Relaxed point defects in LiYGeSe4 (Pnma)

Each is one defect in a periodic cell, named by the atoms that it adds and removes. Nearby atoms may have rearranged, and its site needn't be the most stable one. Unless it was free, the lattice is the bulk crystal's, which may come from another functional.

Ge in place of one Li atom (Ge9Li7Se32Y8, charge +2, atomic moments summing to 0.7 μB), relaxed in r2SCAN+rVV10:
56
Lattice="0 8.1168 -6.4534 0 8.1168 6.4534 13.6866 0 0" pbc="T T T"
Se 2.243 8.288 -4.929
Se 9.143 8.313 -4.81
Se 5.916 10.154 -4.775
Se 5.7 6.101 -4.739
Ge 1.176 10.174 -3.816
Y 3.185 6.029 -3.349
Li 6.843 8.111 -3.219
Y 10.469 10.138 -3.082
Ge 12.58 6.141 -2.637
Se 4.576 4.244 -1.655
Se 7.788 6.085 -1.677
Se 4.536 7.902 -1.667
Se 7.974 10.144 -1.717
Se 11.415 4.311 -1.621
Se 0.978 6.098 -1.592
Se 11.432 7.942 -1.574
Se 4.535 12.379 -1.637
Se 11.396 12.374 -1.56
Se 1.14 2.024 -1.464
Se 1.162 10.152 -1.526
Se 0.945 14.212 -1.539
Ge 5.711 6.091 -0.601
Ge 5.692 14.201 -0.589
Y 3.794 2.038 -0.116
Y 3.729 10.125 -0.108
Li 13.678 4.111 -0.014
Li 0.004 8.116 -0.008
Li 0.002 12.132 0.03
Y 9.959 6.105 0.097
Y 9.897 14.192 0.105
Ge 7.997 2.029 0.58
Ge 7.979 10.139 0.591
Se 12.747 2.017 1.529
Se 2.293 3.856 1.548
Se 12.527 6.083 1.518
Se 12.549 14.21 1.455
Se 9.157 3.85 1.627
Se 2.258 8.286 1.563
Se 12.712 10.13 1.583
Se 2.274 11.916 1.612
Se 9.114 11.986 1.644
Se 5.717 6.087 1.706
Se 9.152 8.327 1.656
Se 5.901 10.147 1.665
Ge 1.11 10.085 2.628
Y 3.222 6.09 3.071
Li 6.846 4.057 3.222
Li 6.844 8.121 3.21
Li 6.845 12.174 3.221
Y 10.502 10.2 3.339
Ge 12.514 6.055 3.808
Se 7.988 10.13 4.73
Se 7.773 6.078 4.766
Se 4.545 7.916 4.799
Se 11.448 7.943 4.919
Ge 0.005 8.117 6.444

Ge in place of one Y atom (Ge9Li8Se32Y7, charge +1), relaxed in r2SCAN+rVV10:
56
Lattice="0 8.1168 -6.4534 0 8.1168 6.4534 13.6866 0 0" pbc="T T T"
Li 13.663 8.138 -6.431
Se 2.339 8.334 -4.889
Se 9.137 8.328 -4.846
Se 5.677 6.044 -4.673
Se 12.832 10.146 -4.735
Ge 1.28 10.149 -3.757
Y 3.14 6.112 -3.343
Li 6.848 8.169 -3.239
Li 6.829 12.14 -3.23
Li 6.816 4.127 -3.142
Y 10.528 10.153 -3.115
Ge 12.525 6.08 -2.662
Se 7.979 10.156 -1.773
Se 1.186 2.028 -1.552
Se 11.359 4.266 -1.599
Se 4.518 4.395 -1.565
Se 0.936 6.029 -1.613
Se 7.745 6.176 -1.623
Se 11.432 7.927 -1.58
Se 4.544 8.113 -1.608
Se 4.53 12.201 -1.597
Se 11.44 12.365 -1.572
Se 7.743 14.131 -1.619
Se 1.382 10.143 -1.39
Ge 5.666 6.244 -0.538
Ge 5.665 14.064 -0.533
Y 3.728 2.032 -0.169
Ge 3.682 10.127 -0.05
Li 13.666 4.043 0.023
Li 0.035 8.082 0.009
Li 0.054 12.213 0.007
Y 9.977 6.116 0.109
Y 9.979 14.185 0.108
Ge 7.981 2.034 0.542
Ge 7.893 10.149 0.521
Se 12.53 6.104 1.483
Se 2.408 8.374 1.485
Se 12.769 10.144 1.548
Se 5.7 10.162 1.506
Se 2.408 11.908 1.488
Se 12.533 14.189 1.482
Se 5.9 2.038 1.611
Se 2.334 3.852 1.564
Se 9.136 3.855 1.607
Se 9.021 8.345 1.634
Se 9.013 11.957 1.634
Se 5.681 6.155 1.773
Ge 1.184 10.143 2.597
Y 3.152 6.059 3.12
Li 6.817 8.076 3.309
Y 10.531 10.154 3.291
Ge 12.523 6.101 3.793
Se 7.96 10.158 4.676
Se 0.935 6.157 4.837
Se 11.349 7.913 4.846
Se 4.525 7.8 4.881

Li in place of one Y atom (Ge16Li17Se64Y15, charge -2), relaxed in r2SCAN+rVV10:
112
Lattice="0 -8.1168 -12.9067 0 8.1168 -12.9067 13.6866 -8.1168 0" pbc="T T T"
Li 13.68 -8.119 -25.779
Li 6.844 -4.057 -22.558
Y 3.194 -1.965 -22.634
Y 10.585 -6.088 -22.443
Se 8.033 -6.088 -21.07
Se 4.571 -3.873 -20.989
Se 7.776 -2.042 -20.973
Se 11.413 -8.333 -20.911
Se 11.411 -3.845 -20.908
Se 0.943 -2.047 -20.921
Se 4.517 -0.174 -20.922
Se 1.298 2.03 -20.818
Ge 5.656 -1.983 -19.936
Y 3.697 -6.089 -19.472
Li 0.115 0.056 -19.369
Li 13.683 -12.165 -19.33
Y 9.961 -2.019 -19.22
Ge 7.987 -6.085 -18.765
Se 12.514 -10.122 -17.844
Se 2.289 -4.265 -17.755
Se 2.346 0.221 -17.802
Se 9.128 -7.903 -17.686
Se 5.898 -6.087 -17.705
Se 12.784 -6.088 -17.744
Se 9.13 -4.27 -17.686
Se 5.675 -2.08 -17.619
Ge 1.146 -6.088 -16.695
Ge 1.239 2.027 -16.736
Y 3.125 -1.96 -16.276
Li 6.786 0.024 -16.18
Li 6.832 -8.111 -16.107
Li 6.832 -4.065 -16.107
Y 10.6 -6.088 -16.022
Ge 12.543 -10.149 -15.539
Ge 12.543 -2.027 -15.539
Se 8.038 -6.09 -14.622
Se 7.995 2.027 -14.617
Se 11.39 -11.968 -14.465
Se 7.772 -10.163 -14.536
Se 4.531 -8.335 -14.544
Se 11.399 -8.327 -14.462
Se 11.4 -3.85 -14.462
Se 4.53 -3.842 -14.542
Se 0.938 -2.052 -14.468
Se 7.771 -2.015 -14.537
Se 4.547 -0.202 -14.522
Se 11.39 -0.209 -14.464
Se 4.544 4.26 -14.52
Se 0.938 6.112 -14.467
Se 1.144 -6.088 -14.389
Se 1.182 2.027 -14.404
Ge 5.682 -10.143 -13.466
Ge 5.681 -2.033 -13.466
Y 3.677 -6.09 -13.004
Y 3.672 2.027 -12.988
Li 13.679 -12.173 -12.874
Li 0.032 0.009 -12.899
Li 0.032 4.048 -12.9
Y 9.962 -10.141 -12.771
Y 9.962 -2.034 -12.772
Ge 7.973 -6.089 -12.315
Ge 7.993 2.028 -12.314
Se 12.506 -10.135 -11.39
Se 12.506 -2.043 -11.39
Se 12.755 -14.204 -11.305
Se 2.264 -7.907 -11.312
Se 5.885 -6.087 -11.254
Se 12.755 -6.089 -11.297
Se 2.265 -4.265 -11.316
Se 2.3 0.192 -11.266
Se 2.3 3.867 -11.268
Se 9.14 -12.388 -11.233
Se 5.698 -10.135 -11.159
Se 9.105 -7.912 -11.234
Se 9.107 -4.266 -11.237
Se 5.699 -2.039 -11.159
Se 9.138 0.21 -11.231
Se 5.907 2.03 -11.245
Ge 1.144 -6.084 -10.172
Ge 1.159 2.03 -10.227
Y 3.195 -2.094 -9.726
Li 6.844 -0.002 -9.651
Li 6.759 -8.081 -9.575
Li 6.758 -4.095 -9.577
Y 10.537 -6.088 -9.544
Ge 12.548 -10.144 -9.082
Ge 12.548 -2.037 -9.081
Se 8.035 -6.088 -8.146
Se 7.777 -2.019 -8.068
Se 4.574 -0.186 -8.083
Se 11.395 -8.325 -8.016
Se 4.516 -3.885 -8.013
Se 11.394 -3.853 -8.013
Se 0.943 -2.013 -8.015
Se 1.149 2.03 -7.918
Ge 5.658 -2.076 -7.03
Li 3.751 -6.099 -6.459
Li 0.119 -4.113 -6.457
Li 13.684 -8.127 -6.425
Y 9.962 -2.035 -6.314
Ge 7.905 -6.085 -5.831
Se 12.514 -10.168 -4.937
Se 12.743 -6.089 -4.853
Se 2.352 -4.286 -4.893
Se 9.136 -7.904 -4.796
Se 5.848 -6.085 -4.813
Se 9.139 -4.268 -4.797
Se 2.29 0.206 -4.849
Se 5.674 -1.976 -4.713
Y 3.124 -2.099 -3.369
Li 6.786 -4.082 -3.273
Y 10.528 -6.088 -3.098

Ge in place of one Y atom (Ge17Li16Se64Y15, charge -1), relaxed in r2SCAN+rVV10:
112
Lattice="0 -8.1168 -12.9067 0 8.1168 -12.9067 13.6866 -8.1168 0" pbc="T T T"
Li 0.003 -0.004 -25.798
Y 3.17 -1.998 -22.658
Li 6.847 -4.064 -22.584
Y 10.573 -6.088 -22.463
Se 8.028 -6.088 -21.081
Se 4.569 -3.89 -21.013
Se 7.787 -2.052 -21.001
Se 4.567 -0.193 -20.954
Se 11.392 -8.334 -20.938
Se 11.39 -3.843 -20.935
Se 0.938 -2.039 -20.934
Se 1.136 2.028 -20.83
Ge 5.681 -2.031 -19.951
Y 3.696 -6.09 -19.468
Li 0.013 0.004 -19.365
Li 0.001 -4.058 -19.35
Y 9.965 -2.018 -19.236
Ge 7.99 -6.084 -18.776
Se 12.517 -10.14 -17.857
Se 12.773 -6.088 -17.763
Se 2.286 -4.265 -17.766
Se 2.318 0.21 -17.827
Se 9.136 -7.907 -17.704
Se 5.902 -6.087 -17.71
Se 9.138 -4.265 -17.703
Se 5.686 -2.062 -17.635
Ge 1.146 -6.086 -16.697
Ge 1.202 2.03 -16.741
Y 3.15 -2.001 -16.271
Li 6.814 0 -16.154
Li 6.841 -8.114 -16.124
Li 6.84 -4.064 -16.121
Y 10.571 -6.087 -16.014
Ge 12.548 -10.148 -15.552
Ge 12.547 -2.026 -15.552
Se 4.542 -8.329 -14.551
Se 8.025 -6.09 -14.631
Se 8 2.027 -14.638
Se 11.401 -11.968 -14.479
Se 7.781 -10.152 -14.545
Se 11.402 -8.329 -14.476
Se 4.539 -3.844 -14.547
Se 11.403 -3.846 -14.476
Se 0.95 -2.034 -14.491
Se 7.781 -2.026 -14.544
Se 4.554 -0.207 -14.539
Se 11.399 -0.207 -14.479
Se 4.551 4.269 -14.535
Se 0.949 6.096 -14.491
Se 1.155 -6.087 -14.392
Se 1.184 2.03 -14.426
Ge 5.694 -10.137 -13.473
Ge 5.693 -2.035 -13.473
Y 3.687 -6.088 -13.011
Y 3.686 2.028 -13
Li 0.003 -4.053 -12.893
Li 0.021 0.003 -12.907
Li 0.022 4.057 -12.907
Y 9.975 -10.146 -12.782
Y 9.975 -2.028 -12.781
Ge 7.986 -6.09 -12.327
Ge 7.99 2.027 -12.332
Se 12.517 -10.139 -11.402
Se 12.516 -2.036 -11.402
Se 12.74 -14.203 -11.338
Se 9.137 -12.389 -11.256
Se 2.274 -7.906 -11.305
Se 5.898 -6.088 -11.266
Se 12.758 -6.087 -11.321
Se 2.273 -4.265 -11.308
Se 9.127 -4.268 -11.253
Se 2.296 0.191 -11.298
Se 9.134 0.211 -11.252
Se 5.906 2.03 -11.263
Se 2.296 3.867 -11.299
Se 5.684 -10.136 -11.168
Se 9.126 -7.91 -11.249
Se 5.684 -2.035 -11.168
Ge 1.122 -6.085 -10.209
Ge 1.161 2.029 -10.25
Y 3.171 -2.062 -9.75
Li 6.845 0.005 -9.675
Li 6.823 -8.106 -9.643
Y 10.554 -6.088 -9.562
Li 6.822 -4.069 -9.645
Ge 12.54 -10.142 -9.094
Ge 12.541 -2.038 -9.094
Se 8.019 -6.088 -8.174
Se 7.787 -2.009 -8.094
Se 4.569 -0.172 -8.105
Se 11.399 -8.316 -8.027
Se 4.566 -3.871 -8.05
Se 11.399 -3.861 -8.024
Se 0.938 -2.018 -8.028
Se 1.16 2.03 -7.941
Ge 5.68 -2.034 -7.045
Ge 3.679 -6.095 -6.495
Li 0.015 -4.061 -6.456
Li 0 0.001 -6.444
Y 9.967 -2.037 -6.329
Ge 7.932 -6.086 -5.865
Se 12.515 -10.15 -4.95
Se 12.745 -6.088 -4.86
Se 2.323 -4.272 -4.916
Se 2.285 0.208 -4.859
Se 9.118 -7.904 -4.803
Se 5.858 -6.085 -4.807
Se 9.116 -4.267 -4.802
Se 5.686 -1.996 -4.728
Y 3.15 -2.056 -3.364
Li 6.812 -4.058 -3.246
Y 10.538 -6.086 -3.107

One Li vacancy (Ge16Li15Se64Y16, charge -1), relaxed in r2SCAN+rVV10:
111
Lattice="0 -8.1168 -12.9067 0 8.1168 -12.9067 13.6866 -8.1168 0" pbc="T T T"
Y 3.112 -2.013 -22.707
Li 6.844 -4.06 -22.585
Y 10.579 -6.095 -22.483
Se 8.021 -6.087 -21.092
Se 4.554 -3.844 -21.013
Se 7.792 -2.033 -20.995
Se 4.562 -0.227 -21.003
Se 11.393 -8.336 -20.935
Se 11.389 -3.846 -20.942
Se 0.929 -2.043 -20.931
Se 1.157 2.038 -20.864
Ge 5.706 -2.04 -19.925
Y 3.708 -6.09 -19.487
Li 0.004 0.003 -19.37
Y 9.995 -2.02 -19.229
Ge 7.989 -6.082 -18.79
Se 12.521 -10.142 -17.86
Se 12.746 -6.095 -17.779
Se 2.296 -4.259 -17.793
Se 2.289 0.204 -17.77
Se 9.131 -7.9 -17.708
Se 5.903 -6.084 -17.72
Se 9.133 -4.266 -17.71
Se 5.685 -2.031 -17.618
Ge 1.154 -6.078 -16.692
Ge 1.144 2.032 -16.706
Y 3.142 -2.039 -16.244
Li 6.846 -8.121 -16.137
Li 6.85 -4.055 -16.118
Li 6.851 0.002 -16.123
Y 10.557 -6.078 -16.006
Ge 12.538 -10.151 -15.554
Ge 12.568 -2.015 -15.54
Se 4.574 -8.32 -14.564
Se 8.017 -6.093 -14.641
Se 8.021 2.034 -14.637
Se 4.558 4.266 -14.556
Se 11.394 -11.97 -14.487
Se 7.79 -10.15 -14.543
Se 11.399 -8.325 -14.486
Se 4.555 -3.863 -14.542
Se 11.413 -3.857 -14.489
Se 0.937 -2.046 -14.485
Se 7.795 -2.025 -14.523
Se 4.559 -0.21 -14.548
Se 11.35 -0.226 -14.532
Se 0.955 6.057 -14.493
Se 1.121 -6.2 -14.409
Se 1.158 2.027 -14.401
Ge 5.697 -10.143 -13.483
Ge 5.703 -2.038 -13.479
Y 3.645 -6.104 -13.032
Y 3.701 2.03 -13.032
Li 0.011 -4.114 -12.93
Li 13.676 -4.009 -12.889
Li 0 -0.002 -12.907
Y 9.986 -10.148 -12.782
Y 10.043 -2.013 -12.782
Ge 7.984 -6.08 -12.335
Ge 7.99 2.025 -12.331
Se 12.529 -10.148 -11.414
Se 12.568 -1.92 -11.405
Se 12.733 -14.179 -11.321
Se 9.129 -12.384 -11.258
Se 2.339 -7.891 -11.281
Se 9.129 -7.908 -11.266
Se 5.893 -6.093 -11.291
Se 12.75 -6.074 -11.329
Se 2.273 -4.261 -11.326
Se 9.133 -4.255 -11.272
Se 2.288 0.206 -11.329
Se 5.897 2.032 -11.27
Se 2.293 3.851 -11.328
Se 5.667 -10.153 -11.177
Se 5.671 -2.025 -11.172
Se 9.113 0.201 -11.249
Ge 1.12 -6.104 -10.274
Ge 1.15 2.032 -10.261
Y 3.131 -2.041 -9.808
Li 6.837 -8.12 -9.69
Li 6.838 -4.063 -9.696
Li 6.841 0.003 -9.677
Y 10.545 -6.079 -9.57
Ge 12.544 -10.151 -9.108
Ge 12.533 -2.042 -9.122
Se 8.002 -6.087 -8.196
Se 4.555 -3.852 -8.104
Se 7.784 -2.034 -8.094
Se 4.556 -0.219 -8.106
Se 11.398 -8.323 -8.044
Se 11.391 -3.86 -8.021
Se 0.941 -2.023 -8.035
Se 1.166 2.024 -7.955
Ge 5.698 -2.036 -7.024
Y 3.693 -6.098 -6.585
Li 0.001 -4.059 -6.454
Li 0.001 4.057 -6.453
Li 13.683 -8.121 -6.445
Y 9.979 -2.029 -6.327
Ge 7.981 -6.078 -5.889
Se 12.531 -10.155 -4.951
Se 12.758 -6.076 -4.882
Se 2.299 -4.273 -4.871
Se 2.294 0.217 -4.879
Se 9.125 -7.892 -4.811
Se 5.896 -6.085 -4.819
Se 9.134 -4.275 -4.8
Se 5.667 -2.031 -4.722
Y 3.109 -2.023 -3.331
Li 6.844 -4.058 -3.229
Y 10.575 -6.106 -3.106
